Relaxed surfaces of VRuB4 (Pmmn)

Miller indices refer to the conventional cell with roughly a = 2.9 Å, b = 7.3 Å, c = 5.0 Å. A slab's termination, or an adsorbate's site, needn't be the most stable one. Unless it was free, the lattice is the bulk crystal's, which may come from another functional.

A (001) slab (24 B, 6 Ru and 6 V atoms), relaxed in r2SCAN with the first 12 atoms held:
36
Lattice="2.848 0 0 0 7.3571 0 0 0 27.9349" pbc="T T F"
Ru 0.712 1.839 12.32
B 0.712 4.043 12.273
B 0.712 6.993 12.273
Ru 2.136 5.518 13.125
B 2.136 0.364 13.172
B 2.136 3.314 13.172
V 2.136 1.839 14.775
B 2.136 3.972 14.808
B 2.136 7.064 14.808
B 0.712 0.293 15.629
B 0.712 3.385 15.629
V 0.712 5.518 15.662
Ru 0.712 1.839 7.464
B 0.712 4.054 7.494
B 0.712 6.982 7.494
B 2.136 0.367 8.118
B 2.136 3.311 8.118
Ru 2.136 5.518 8.17
V 2.136 1.839 9.786
B 2.136 3.957 9.815
B 2.136 7.079 9.815
B 0.712 0.299 10.638
B 0.712 3.379 10.638
V 0.712 5.518 10.66
Ru 0.712 1.839 17.341
B 0.712 4.039 17.265
B 0.712 6.997 17.265
Ru 2.136 5.518 18.086
B 2.136 0.356 18.198
B 2.136 3.322 18.198
V 2.136 1.839 19.766
B 2.136 4.014 19.943
B 2.136 7.022 19.943
B 0.712 0.34 20.322
B 0.712 3.339 20.322
V 0.712 5.518 20.441

A (101) slab (40 B, 10 Ru and 10 V atoms), relaxed in r2SCAN:
60
Lattice="5.7478 0 0 0 7.3571 0 0 0 25.293" pbc="T T F"
Ru 4.236 1.839 7.493
B 4.212 4.021 7.513
B 4.212 7.015 7.513
V 1.358 1.839 7.557
B 1.388 4.065 7.657
B 1.388 6.97 7.657
B 5.679 0.29 7.878
B 5.679 3.389 7.878
B 2.805 0.365 8.063
B 2.805 3.314 8.063
Ru 2.842 5.518 8.194
V 5.632 5.518 8.151
V 0.055 1.839 9.711
B 5.744 3.991 9.75
B 5.744 7.045 9.75
Ru 2.838 1.839 9.803
B 2.895 4.026 9.828
B 2.895 7.01 9.828
V 4.305 5.518 10.523
B 4.333 0.308 10.58
B 1.399 0.371 10.586
B 1.399 3.307 10.586
B 4.333 3.371 10.58
Ru 1.453 5.518 10.602
Ru 1.451 1.839 12.239
B 4.343 3.974 12.223
B 4.343 7.061 12.223
V 4.362 1.839 12.252
B 1.503 4.042 12.259
B 1.503 6.993 12.259
B 0.012 0.364 13.034
B 0.012 3.315 13.034
V 2.9 5.518 13.041
B 2.919 0.296 13.07
B 2.919 3.383 13.07
Ru 0.063 5.518 13.054
Ru 0.062 1.839 14.691
B 0.115 4.05 14.707
B 2.929 3.987 14.713
B 0.115 6.986 14.707
B 2.929 7.049 14.713
V 2.957 1.839 14.77
B 1.518 0.312 15.543
B 4.367 0.347 15.465
B 4.367 3.331 15.465
B 1.518 3.366 15.543
Ru 4.424 5.518 15.49
V 1.459 5.518 15.582
V 1.63 1.839 17.142
Ru 4.421 1.839 17.099
B 4.457 4.043 17.23
B 4.457 6.993 17.23
B 1.583 3.968 17.415
B 1.583 7.068 17.415
B 0.127 0.387 17.636
B 0.127 3.292 17.636
V 0.156 5.518 17.736
B 3.05 0.342 17.78
B 3.05 3.336 17.78
Ru 3.026 5.518 17.801

A (111) slab (40 B, 10 Ru and 10 V atoms), relaxed in r2SCAN with the first 22 atoms held:
60
Lattice="5.7478 0 0 1.4111 7.7619 0 0 0 26.3251" pbc="T T F"
B 5.744 0.54 11.025
B 2.836 0.613 11.029
B 1.415 4.291 11.411
B 4.323 4.352 11.452
B 2.836 3.41 11.97
B 5.744 3.47 12.011
B 4.323 7.149 12.392
B 1.415 7.222 12.396
Ru 2.877 5.491 12.694
V 5.715 5.497 12.675
Ru 2.871 1.483 13.072
V 5.78 1.476 13.091
B 5.744 7.514 13.37
B 2.836 7.587 13.374
B 5.751 3.503 13.756
B 2.912 3.564 13.797
B 1.425 2.621 14.314
B 4.333 2.682 14.355
B 2.912 6.36 14.737
B 5.751 6.433 14.741
Ru 1.466 4.702 15.039
V 4.304 4.709 15.02
B 5.716 0.858 7.792
B 2.876 0.74 8.001
V 2.761 6.992 8.072
Ru 5.796 7.068 8.146
B 1.428 5.195 8.244
B 1.411 1.323 8.48
B 4.293 1.444 8.537
V 2.799 3.017 8.495
Ru 5.727 2.983 8.533
B 2.863 5.081 9.124
B 5.679 5.093 9.089
B 4.254 4.193 9.576
B 1.401 4.207 9.706
B 1.417 0.22 10.014
B 4.311 0.173 10.062
V 1.385 6.3 10.328
Ru 4.283 6.266 10.367
V 1.462 2.274 10.702
Ru 4.26 2.274 10.732
Ru 1.451 0.704 15.399
V 4.345 0.69 15.463
B 1.421 6.791 15.689
B 4.314 6.729 15.775
B 4.313 2.747 16.1
B 1.489 2.8 16.109
B 5.686 1.837 16.655
B 2.905 1.927 16.677
B 1.497 5.553 17.151
V 2.991 3.978 17.306
B 4.434 5.625 17.295
Ru 5.87 3.876 17.357
B 2.964 6.205 17.65
Ru 1.482 7.705 17.669
V 2.98 0.052 17.815
B 5.86 6.156 17.919
B 1.988 2.379 18.199
B 5.968 2.023 18.384
B 1.407 0.984 18.876

A (103) slab (64 B, 16 Ru and 16 V atoms), relaxed in r2SCAN with the first 36 atoms held:
96
Lattice="7.3571 0 0 0 9.8957 0 0 0 26.055" pbc="T T F"
V 1.839 0.391 11.644
B 3.972 0.408 11.615
B 7.064 0.408 11.615
B 0.293 2.051 11.625
B 3.385 2.051 11.625
V 5.518 2.068 11.596
B 4.043 5.336 11.649
B 6.993 5.336 11.649
Ru 1.839 5.359 11.608
B 0.364 7.019 11.591
B 3.314 7.019 11.591
Ru 5.518 6.995 11.631
V 5.518 4.527 13.033
Ru 1.839 7.818 13.045
B 0.364 9.478 13.027
B 3.314 9.478 13.027
V 1.839 2.85 13.08
B 3.972 2.867 13.052
B 7.064 2.867 13.052
B 0.293 4.51 13.062
B 3.385 4.51 13.062
B 4.043 7.795 13.086
B 6.993 7.795 13.086
Ru 5.518 9.454 13.068
Ru 1.839 0.382 14.482
B 4.043 0.358 14.523
B 6.993 0.358 14.523
B 0.364 2.041 14.464
B 3.314 2.041 14.464
Ru 5.518 2.017 14.505
V 1.839 5.309 14.517
B 3.972 5.326 14.489
B 7.064 5.326 14.489
B 0.293 6.969 14.498
B 3.385 6.969 14.498
V 5.518 6.986 14.47
V 1.842 2.994 7.411
V 5.513 4.483 7.414
B 3.986 7.921 7.375
B 4.036 2.971 7.498
B 6.998 2.987 7.495
B 0.343 4.449 7.47
B 3.341 4.439 7.472
Ru 1.866 7.978 7.493
Ru 5.383 9.413 7.481
B 3.244 9.482 7.455
B 7.03 5.467 8.635
B 7.175 8.623 8.585
B 0.37 2.009 8.666
B 3.299 2.057 8.722
V 1.85 5.356 8.74
B 3.999 5.414 8.681
B 3.364 7.018 8.716
V 5.497 7.093 8.71
B 4.048 0.431 8.8
B 6.993 0.437 8.761
Ru 1.869 0.46 8.825
Ru 5.513 2.082 8.771
B 0.334 7.012 8.796
B 0.358 4.585 10.129
B 3.314 4.578 10.143
Ru 1.836 2.922 10.164
B 4.036 2.895 10.224
B 7.003 2.89 10.211
Ru 5.517 4.55 10.185
V 1.836 7.834 10.209
B 3.974 7.825 10.179
B 7.04 7.835 10.219
B 0.309 9.495 10.208
B 3.392 9.478 10.214
V 5.51 9.486 10.167
Ru 1.836 2.803 15.923
B 0.376 4.475 15.928
B 3.316 4.476 15.897
Ru 5.529 4.453 15.922
B 3.97 7.794 15.949
B 7.029 7.767 15.876
B 0.322 9.476 15.894
B 4.036 2.844 16.004
B 6.982 2.846 15.985
V 1.832 7.794 16.023
B 3.367 9.404 15.963
V 5.52 9.458 15.963
B 0.332 1.774 17.093
B 3.991 0.506 17.159
Ru 1.886 5.415 17.204
B 7.051 5.421 17.231
Ru 5.526 6.866 17.179
V 1.842 0.288 17.297
V 5.484 1.935 17.27
B 3.321 1.968 17.295
B 4.059 5.324 17.256
B 3.404 6.878 17.292
B 0.032 8.604 17.415
B 7.024 0.338 17.476
B 0.342 6.962 17.453

A (011) slab (72 B, 18 Ru and 18 V atoms), relaxed in r2SCAN:
108
Lattice="8.5439 0 0 2.848 8.8912 0 0 0 26.6042" pbc="T T F"
B 6.495 7.189 7.542
Ru 5.091 8.718 7.886
Ru 7.89 8.724 7.885
Ru 10.765 8.561 8
B 4.992 6.584 8.15
B 8.002 6.585 8.136
B 7.909 1.703 8.248
B 3.648 2.475 8.246
B 0.799 2.49 8.276
B 6.488 2.527 8.295
V 2.223 4.01 8.539
V 5.043 4.04 8.505
V 7.943 4.016 8.495
B 6.497 5.708 8.547
B 3.648 5.691 8.638
B 9.332 5.672 8.628
B 2.215 1.843 8.781
B 5.075 1.856 8.797
B 0.767 0.853 9.144
B 6.518 0.863 9.143
B 3.646 0.844 9.178
B 2.218 5.889 9.528
B 5.109 5.82 9.74
B 7.879 5.81 9.728
V 3.678 7.59 9.79
V 6.499 7.579 9.816
V 9.304 7.585 9.782
Ru 3.644 2.716 10.554
Ru 6.483 2.715 10.566
Ru 9.353 2.727 10.557
B 7.921 4.342 10.643
B 2.221 4.399 10.625
B 5.067 4.359 10.659
B 0.79 0.496 10.953
B 3.647 0.479 10.967
B 6.501 0.494 10.956
B 5.068 8.428 11.349
B 7.921 8.426 11.35
B 10.764 8.424 11.351
B 3.633 4.504 11.784
B 6.497 4.493 11.799
B 9.351 4.504 11.787
Ru 2.221 6.214 11.892
Ru 5.066 6.193 11.917
Ru 7.921 6.19 11.914
V 2.221 1.294 12.563
V 5.072 1.288 12.569
V 7.915 1.293 12.556
B 3.646 3.036 12.752
B 6.497 3.032 12.768
B 9.337 3.038 12.757
B 5.068 8.054 13.074
B 7.922 8.053 13.08
B 10.76 8.064 13.076
B 3.64 6.941 13.441
B 6.494 6.94 13.447
B 9.346 6.93 13.445
B 2.218 3.071 13.753
B 5.069 3.067 13.769
B 7.921 3.066 13.764
V 3.643 4.816 13.952
V 6.493 4.81 13.958
V 9.343 4.811 13.965
Ru 3.641 8.805 14.607
Ru 6.496 8.802 14.604
Ru 9.342 8.781 14.628
B 2.218 1.611 14.722
B 5.082 1.6 14.736
B 7.908 1.599 14.734
B 3.642 6.569 15.171
B 6.495 6.566 15.172
B 9.342 6.571 15.17
B 2.213 5.61 15.565
B 5.068 5.624 15.554
B 7.924 5.607 15.568
B 3.648 1.745 15.862
B 6.494 1.705 15.896
B 0.793 1.761 15.878
Ru 2.232 3.389 15.954
Ru 5.071 3.388 15.967
Ru 7.905 3.376 15.963
V 5.063 7.416 16.705
V 7.885 7.405 16.73
V 10.802 7.41 16.738
B 0.835 0.294 16.793
B 3.605 0.283 16.781
B 6.497 0.214 16.992
B 5.069 5.26 17.343
B 2.196 5.24 17.378
B 7.947 5.251 17.377
B 3.64 4.248 17.724
B 6.5 4.26 17.74
B 5.067 0.412 17.883
B 7.927 0.432 17.893
B 2.217 0.395 17.973
V 0.771 2.088 18.025
V 3.671 2.064 18.016
V 6.492 2.093 17.982
B 2.226 3.577 18.226
B 7.915 3.613 18.245
B 5.067 3.629 18.275
B 9.35 4.4 18.272
B 3.561 8.41 18.384
B 6.571 8.41 18.371
Ru 9.342 6.434 18.521
Ru 3.673 6.271 18.636
Ru 6.472 6.276 18.634
B 5.068 7.806 18.978

A (012) slab (120 B, 30 Ru and 30 V atoms), relaxed in r2SCAN with the first 66 atoms held:
180
Lattice="8.5439 0 0 0 15.5382 0 0 0 26.3944" pbc="T T F"
B 0.712 3.337 11.014
B 3.56 3.337 11.014
B 6.408 3.337 11.014
B 2.136 11.052 11.075
B 4.984 11.052 11.075
B 7.832 11.052 11.075
B 0.712 7.28 11.405
B 3.56 7.28 11.405
B 6.408 7.28 11.405
B 2.136 15.129 11.419
B 4.984 15.129 11.419
B 7.832 15.129 11.419
B 0.712 0.41 12.008
B 3.56 0.41 12.008
B 6.408 0.41 12.008
B 2.136 8.259 12.023
B 4.984 8.259 12.023
B 7.832 8.259 12.023
B 0.712 4.486 12.353
B 3.56 4.486 12.353
B 6.408 4.486 12.353
B 2.136 12.201 12.413
B 4.984 12.201 12.413
B 7.832 12.201 12.413
Ru 2.136 6.157 12.686
Ru 4.984 6.157 12.686
Ru 7.832 6.157 12.686
V 0.712 13.939 12.725
V 3.56 13.939 12.725
V 6.408 13.939 12.725
Ru 0.712 2.414 13.105
Ru 3.56 2.414 13.105
Ru 6.408 2.414 13.105
V 2.136 10.17 13.067
V 4.984 10.17 13.067
V 7.832 10.17 13.067
B 2.136 4.085 13.439
B 4.984 4.085 13.439
B 7.832 4.085 13.439
B 0.712 11.909 13.378
B 3.56 11.909 13.378
B 6.408 11.909 13.378
B 0.712 0.313 13.769
B 3.56 0.313 13.769
B 6.408 0.313 13.769
B 2.136 8.161 13.783
B 4.984 8.161 13.783
B 7.832 8.161 13.783
B 2.136 1.292 14.387
B 4.984 1.292 14.387
B 7.832 1.292 14.387
B 0.712 8.981 14.372
B 3.56 8.981 14.372
B 6.408 8.981 14.372
B 0.712 13.057 14.717
B 3.56 13.057 14.717
B 6.408 13.057 14.717
B 2.136 5.234 14.777
B 4.984 5.234 14.777
B 7.832 5.234 14.777
Ru 2.136 14.728 15.05
Ru 4.984 14.728 15.05
Ru 7.832 14.728 15.05
V 0.712 6.972 15.089
V 3.56 6.972 15.089
V 6.408 6.972 15.089
B 0.717 3.057 7.811
B 6.396 3.079 7.83
B 3.567 3.076 7.859
B 2.129 10.798 7.919
B 4.987 10.82 7.943
B 7.837 10.75 7.853
V 3.544 12.369 8.006
Ru 2.115 4.561 8.103
Ru 4.982 4.559 8.137
Ru 7.856 4.578 8.102
V 0.656 12.345 8.057
V 6.478 12.348 8.059
B 0.708 6.578 8.178
B 7.835 14.052 8.189
V 2.042 8.565 8.359
V 4.992 8.597 8.439
V 7.919 8.553 8.39
Ru 0.71 0.927 8.499
Ru 3.561 0.873 8.514
Ru 6.408 0.915 8.507
B 6.426 10.248 8.513
B 3.553 10.255 8.512
B 7.824 2.509 8.604
B 0.701 10.283 8.566
B 2.14 2.486 8.651
B 4.987 2.478 8.66
B 0.764 14.303 9.008
B 6.361 14.3 9.017
B 2.155 6.563 9.118
B 4.986 6.584 9.067
B 7.817 6.563 9.143
B 3.562 14.283 9.055
B 3.549 7.399 9.583
B 6.418 7.398 9.587
B 2.132 15.226 9.632
B 4.99 15.225 9.636
B 0.717 7.435 9.709
B 7.831 15.25 9.656
B 3.561 11.45 9.94
B 6.397 11.441 9.963
B 0.72 11.452 9.984
B 2.141 3.631 10.054
B 4.983 3.629 10.061
B 7.828 3.638 10.05
Ru 2.136 13.125 10.312
Ru 4.984 13.125 10.314
V 0.712 5.374 10.36
V 3.553 5.361 10.374
V 6.418 5.363 10.375
Ru 7.83 13.116 10.371
V 2.131 1.609 10.709
V 4.988 1.601 10.716
V 7.835 1.617 10.704
Ru 0.712 9.375 10.744
Ru 3.559 9.374 10.725
Ru 6.407 9.367 10.736
V 2.134 3.209 15.424
V 4.984 3.204 15.429
V 7.835 3.209 15.424
Ru 0.712 10.999 15.517
Ru 3.563 11.001 15.485
Ru 6.405 11 15.485
B 3.559 4.956 15.747
B 6.409 4.957 15.747
B 0.712 4.944 15.755
B 4.984 12.714 15.82
B 2.146 12.667 15.862
B 7.821 12.667 15.861
B 2.132 1.166 16.144
B 4.984 1.156 16.147
B 7.836 1.166 16.143
B 0.712 8.845 16.113
B 3.58 8.862 16.117
B 6.388 8.862 16.118
B 0.712 2.001 16.673
B 3.57 2.013 16.661
B 6.398 2.013 16.661
B 2.141 9.809 16.716
B 7.828 9.81 16.715
B 4.984 9.859 16.771
B 3.563 6.122 17.144
B 6.405 6.122 17.145
B 0.712 6.075 17.186
Ru 2.146 7.712 17.349
Ru 7.823 7.712 17.35
B 2.133 13.82 17.3
B 7.835 13.821 17.298
B 4.984 13.944 17.295
Ru 4.983 7.75 17.36
V 0.712 15.453 17.357
V 3.486 0.088 17.51
V 6.483 0.088 17.509
Ru 0.712 3.909 17.745
Ru 3.567 3.995 17.745
Ru 6.401 3.995 17.745
V 2.279 11.602 17.839
V 7.689 11.602 17.839
V 4.984 11.772 17.764
B 0.712 13.153 17.775
B 2.143 5.472 17.919
B 7.825 5.472 17.92
B 3.579 13.33 17.851
B 6.39 13.33 17.851
B 4.984 5.535 17.953
B 1.577 1.726 18.332
B 8.391 1.726 18.334
B 3.329 1.976 18.455
B 6.64 1.976 18.455
B 2.379 9.554 18.484
B 7.594 9.555 18.485
B 4.098 9.975 18.524
B 5.878 9.979 18.525
B 4.985 1.946 18.615
B 0.715 9.592 18.674
